Relaxed structures: Pna21 MgGeN2(120) on C2/c BiVO4(11-1)

1 cell of MgGeN2(120) on 2 of BiVO4(11-1), with [001] along [101]; the film is strained by −0.9% and −1.3% in the plane and +0.8% along its normal. The learned potential PET-MAD placed the film on the substrate, for up to three pairs of terminations. DFT then relaxed up to 6 Å on each side of the interface, with the rest of the substrate held and the rest of the film rigid, and the same atoms of each slab alone.

The interface (16 Bi, 28 Ge, 28 Mg, 56 N, 64 O and 16 V atoms), relaxed in r2SCAN+rVV10:
208
Lattice="5.1177 0 0 -0.0016 12.6431 0 0 0 51.2" pbc="T T F"
O 0.85 4.453 6.521
O 3.408 10.774 6.521
Bi 5.084 0.012 6.742
Bi 2.524 6.333 6.742
O 4.489 2.168 6.924
O 1.929 8.49 6.924
O 1.833 1.114 7.379
O 4.391 7.436 7.379
V 5.01 3.641 7.59
V 2.45 9.962 7.59
O 3.582 4.681 7.877
O 1.023 11.002 7.877
O 1.437 6.241 8.592
O 3.995 12.562 8.592
V 2.586 0.969 8.879
V 0.026 7.29 8.879
O 0.704 3.413 9.134
O 3.262 9.735 9.134
O 3.255 2.368 9.648
O 0.695 8.69 9.648
O 1.401 0.374 9.91
O 3.959 6.695 9.91
Bi 2.519 4.568 9.981
Bi 5.077 10.89 9.981
Bi 5.099 2.014 11.213
Bi 2.539 8.335 11.213
O 1.248 6.221 11.351
O 3.806 12.543 11.351
O 4.398 4.277 11.564
O 1.838 10.598 11.564
O 1.839 3.327 11.984
O 4.397 9.649 11.984
V 0.003 5.631 12.362
V 2.561 11.953 12.362
O 1.292 0.441 12.642
O 3.85 6.762 12.642
O 3.833 1.874 13.243
O 1.273 8.196 13.243
V 2.562 3.005 13.523
V 0.002 9.327 13.523
O 0.726 5.309 13.901
O 3.284 11.631 13.901
O 3.285 4.359 14.321
O 0.725 10.681 14.321
O 1.291 2.45 14.547
O 3.849 8.772 14.547
Bi 0.003 0.347 14.697
Bi 2.561 6.668 14.697
Bi 0.002 4.034 15.862
Bi 2.56 10.355 15.862
O 3.832 1.93 16.012
O 1.272 8.252 16.012
O 1.838 0.021 16.239
O 4.396 6.343 16.239
O 1.837 5.393 16.658
O 4.395 11.714 16.658
V 2.561 1.375 17.037
V 0.001 7.697 17.037
O 1.29 2.506 17.316
O 3.848 8.828 17.316
O 3.831 3.94 17.918
O 1.271 10.261 17.918
V 2.56 5.071 18.197
V 0 11.393 18.197
O 3.284 1.054 18.575
O 0.724 7.375 18.575
O 0.675 0.085 18.997
O 3.274 6.368 19.099
O 1.284 4.468 19.18
O 3.862 10.807 19.226
Bi 0.088 2.38 19.298
Bi 2.633 8.929 19.286
Bi 5.062 5.997 20.508
O 4.012 4.056 20.716
O 4.464 8.51 20.716
O 1.391 10.361 20.758
O 1.823 2.117 20.859
Bi 2.54 12.455 20.96
V 2.611 3.477 21.649
V 0.02 9.772 21.644
O 1.481 4.702 21.933
O 4.205 0.877 22.008
O 3.947 10.901 22.056
O 3.775 6.649 22.388
O 1.426 12.389 22.939
O 0.653 9.123 23.104
O 3.076 3.103 23.198
V 4.982 0.313 23.43
V 4.374 6.869 23.911
O 0.9 6.6 23.988
O 5.095 1.635 24.419
Bi 1.702 4.521 24.484
Bi 2.079 10.046 24.522
O 4.298 11.722 24.63
O 3.767 5.464 24.795
O 3.83 8.329 24.872
N 1.351 8.808 26.226
Mg 4.672 2.241 26.307
Ge 4.699 11.809 26.407
N 1.406 11.857 26.444
Ge 4.686 8.684 26.495
N 1.586 2.324 26.63
N 1.497 5.248 26.552
Mg 4.558 5.44 26.642
Mg 2.033 7.112 27.242
N 4.05 10.255 27.202
N 3.959 0.573 27.277
Ge 2.103 0.707 27.313
N 4.119 7.243 27.484
Mg 2.019 10.255 27.534
Ge 2.083 3.813 27.557
N 3.946 3.782 27.611
N 1.589 0.638 29.16
Mg 4.613 0.815 29.243
N 1.39 3.976 29.246
Ge 4.667 3.977 29.308
Ge 4.66 7.172 29.278
N 1.393 7.306 29.275
Mg 4.59 10.29 29.298
N 1.544 10.27 29.497
N 4.134 5.591 30.096
N 3.939 8.58 30.223
Mg 2.057 2.357 30.26
N 4.128 2.524 30.329
Mg 2.052 5.598 30.26
Ge 2.085 8.683 30.29
Ge 2.087 11.873 30.269
N 3.94 11.872 30.419
N 1.384 12.006 31.974
Ge 4.653 2.527 32.113
Mg 4.607 5.636 32.138
N 1.566 8.655 32.081
Ge 4.651 12.015 32.125
N 1.387 2.652 32.173
Mg 4.606 8.813 32.16
N 1.57 5.626 32.295
N 4.131 0.953 32.955
Mg 2.048 0.942 33.113
N 3.944 3.926 33.077
Ge 2.093 4.051 33.136
Ge 2.092 7.208 33.125
Mg 2.049 10.409 33.09
N 4.127 10.567 33.168
N 3.943 7.216 33.277
N 1.385 7.359 34.823
N 1.567 4.008 34.93
Mg 4.608 0.99 34.987
Mg 4.607 4.166 35.009
Ge 4.652 7.369 34.974
Ge 4.652 10.523 34.962
N 1.385 10.648 35.022
N 1.571 0.979 35.144
N 4.13 8.95 35.804
Mg 2.049 5.763 35.939
N 3.943 11.923 35.925
Ge 2.093 2.561 35.974
N 4.127 5.92 36.017
Mg 2.047 8.939 35.962
Ge 2.092 12.048 35.985
N 3.944 2.569 36.126
N 1.385 2.713 37.672
Ge 4.652 2.722 37.823
Ge 4.653 5.877 37.81
Mg 4.607 8.986 37.836
N 1.566 12.005 37.779
N 1.386 6.002 37.871
Mg 4.606 12.163 37.858
N 1.57 8.976 37.993
N 4.13 4.303 38.653
Mg 2.05 1.116 38.788
Mg 2.048 4.292 38.81
N 3.944 7.276 38.774
Ge 2.092 7.401 38.834
Ge 2.092 10.558 38.823
N 4.128 1.274 38.866
N 3.943 10.566 38.974
N 1.381 10.703 40.52
N 1.56 7.36 40.618
Ge 4.641 1.247 40.665
N 1.375 1.369 40.71
Mg 4.599 4.357 40.699
Mg 4.61 7.503 40.703
Ge 4.647 10.716 40.674
N 1.561 4.343 40.836
N 4.145 12.3 41.514
N 3.941 2.638 41.636
Ge 2.101 2.782 41.637
Mg 2.058 9.077 41.585
Mg 2.059 12.31 41.551
Ge 2.107 5.919 41.67
N 4.143 9.264 41.71
N 3.937 5.944 41.792
N 1.367 6.038 43.364
N 1.545 2.685 43.455
Ge 4.633 9.142 43.523
Ge 4.61 5.994 43.558
N 1.382 9.291 43.612
Mg 4.661 12.347 43.612
Mg 4.625 2.894 43.692
N 1.554 12.316 43.655
Ge 2.259 10.742 44.128
Ge 2.355 1.247 44.184
N 4.141 7.62 44.327
Mg 2.136 4.432 44.388
Mg 2.138 7.572 44.404
N 3.97 10.615 44.413
N 4.11 4.607 44.554
N 3.984 1.238 44.687

The strained slab of Pna21 MgGeN2(120) alone (28 Ge, 28 Mg and 56 N atoms), relaxed in r2SCAN+rVV10:
112
Lattice="5.1177 0 0 -0.0016 12.6431 0 0 0 32" pbc="T T F"
N 1.429 8.657 6.778
N 1.547 5.298 6.91
N 1.577 2.287 7.139
Mg 4.697 2.336 7.058
Mg 4.688 5.47 7.056
N 1.423 11.927 7.061
Ge 4.911 8.655 7.267
Ge 4.823 11.807 7.321
Mg 2.067 7.007 7.771
Mg 2.102 10.195 7.849
N 4.117 10.232 7.813
N 3.95 0.615 7.862
Ge 2.079 0.764 7.939
Ge 2.054 3.913 7.903
N 4.105 7.212 8.014
N 3.933 3.869 8.101
N 1.392 3.967 9.68
N 1.593 0.651 9.759
Ge 4.677 3.991 9.796
Ge 4.67 7.127 9.827
N 1.394 7.268 9.832
Mg 4.629 0.83 9.876
Mg 4.631 10.246 9.906
N 1.593 10.253 9.951
N 4.13 5.566 10.636
Mg 2.063 2.408 10.767
Mg 2.051 5.554 10.767
N 3.946 8.543 10.757
Ge 2.091 8.664 10.798
Ge 2.097 11.838 10.791
N 4.13 2.546 10.851
N 3.952 11.85 10.948
N 1.393 11.991 12.497
Ge 4.662 2.512 12.636
N 1.575 8.64 12.605
Ge 4.66 12 12.649
N 1.395 2.637 12.697
Mg 4.616 5.621 12.661
Mg 4.615 8.798 12.684
N 1.579 5.611 12.819
N 4.139 0.938 13.479
Mg 2.057 0.927 13.636
N 3.953 3.911 13.6
Ge 2.101 7.192 13.649
Mg 2.058 10.394 13.614
Ge 2.102 4.036 13.66
N 4.136 10.552 13.691
N 3.952 7.201 13.8
N 1.394 7.344 15.346
Mg 4.617 0.974 15.51
N 1.576 3.993 15.454
Mg 4.616 4.151 15.533
Ge 4.66 7.354 15.498
Ge 4.661 10.508 15.485
N 1.394 10.633 15.545
N 1.58 0.964 15.668
N 4.138 8.935 16.327
N 3.952 11.908 16.449
Ge 2.101 2.546 16.497
Mg 2.058 5.747 16.462
N 4.136 5.905 16.54
Mg 2.056 8.924 16.485
Ge 2.1 12.033 16.509
N 3.953 2.554 16.649
N 1.394 2.698 18.195
Ge 4.661 2.707 18.346
Ge 4.661 5.862 18.334
N 1.575 11.99 18.302
N 1.395 5.987 18.394
Mg 4.616 8.971 18.359
Mg 4.615 12.148 18.381
N 1.578 8.961 18.517
N 4.139 4.288 19.176
Mg 2.059 1.101 19.311
Mg 2.057 4.277 19.334
N 3.952 7.261 19.298
Ge 2.1 10.543 19.346
N 4.137 1.259 19.389
Ge 2.101 7.386 19.357
N 3.952 10.551 19.498
N 1.389 10.688 21.044
N 1.569 7.345 21.141
Ge 4.65 1.232 21.188
N 1.384 1.353 21.233
Mg 4.607 4.342 21.222
Mg 4.618 7.488 21.227
Ge 4.656 10.701 21.198
N 1.57 4.328 21.359
N 4.154 12.285 22.037
Mg 2.067 9.062 22.108
Mg 2.068 12.295 22.074
N 3.95 2.623 22.159
Ge 2.11 2.767 22.16
Ge 2.116 5.904 22.193
N 4.151 9.249 22.233
N 3.946 5.928 22.316
N 1.375 6.023 23.888
N 1.554 2.67 23.978
Ge 4.642 9.127 24.047
Ge 4.619 5.979 24.082
N 1.391 9.275 24.135
Mg 4.67 12.332 24.136
Mg 4.634 2.879 24.216
N 1.563 12.301 24.178
Ge 2.364 1.232 24.707
Ge 2.268 10.726 24.651
Mg 2.145 4.417 24.911
Mg 2.147 7.557 24.928
N 4.15 7.604 24.851
N 3.979 10.6 24.936
N 4.119 4.591 25.077
N 3.993 1.223 25.21
